Relaxed structures: F-43m AlP(110) on Pnma Sn2S3(101)

3 cells of AlP(110) on 1 of Sn2S3(101), with [1-10] along [010]; the film is strained by +1.9% and −2.8% in the plane and −0.1% along its normal. The learned potential PET-MAD placed the film on the substrate, for up to three pairs of terminations. DFT then relaxed up to 6 Å on each side of the interface, with the rest of the substrate held and the rest of the film rigid, and the same atoms of each slab alone.

The strained slab of F-43m AlP(110) alone (30 Al and 30 P atoms), relaxed in r2SCAN+rVV10:
60
Lattice="3.7552 0 0 0 16.7054 0 0 0 30.72" pbc="T T F"
P 0.914 5.136 6.493
P 0.914 10.705 6.492
P 0.913 16.272 6.492
Al 2.791 0.722 7.122
Al 2.791 6.291 7.123
Al 2.791 11.86 7.122
Al 0.914 3.919 8.516
Al 0.915 9.488 8.515
Al 0.914 15.056 8.516
P 2.792 2.501 8.62
P 2.792 8.07 8.62
P 2.792 13.638 8.62
P 0.914 5.252 10.514
P 0.914 10.82 10.514
P 0.914 16.389 10.514
Al 2.792 1.111 10.556
Al 2.792 6.68 10.556
Al 2.792 12.248 10.556
P 2.792 2.494 12.467
Al 0.913 3.907 12.467
P 2.792 8.062 12.467
Al 0.913 9.475 12.467
P 2.792 13.631 12.467
Al 0.913 15.044 12.467
Al 2.791 1.123 14.396
P 0.915 5.278 14.397
Al 2.791 6.691 14.396
P 0.915 10.847 14.397
Al 2.791 12.259 14.396
P 0.915 16.415 14.397
P 2.792 2.494 16.326
Al 0.913 3.907 16.325
P 2.792 8.062 16.326
Al 0.913 9.475 16.325
P 2.792 13.631 16.326
Al 0.913 15.044 16.325
Al 2.791 1.123 18.255
P 0.915 5.278 18.255
Al 2.791 6.691 18.255
P 0.915 10.847 18.255
Al 2.791 12.259 18.255
P 0.915 16.415 18.255
P 2.795 2.469 20.2
Al 0.916 3.89 20.156
P 2.795 8.038 20.2
Al 0.916 9.459 20.156
P 2.795 13.606 20.2
Al 0.916 15.027 20.156
P 0.92 5.278 22.089
P 0.92 10.847 22.089
P 0.92 16.415 22.089
Al 2.798 1.121 22.188
Al 2.798 6.69 22.188
Al 2.798 12.258 22.188
Al 0.918 3.49 23.577
Al 0.918 9.059 23.577
Al 0.918 14.627 23.577
P 2.796 2.349 24.208
P 2.796 7.917 24.208
P 2.796 13.486 24.208
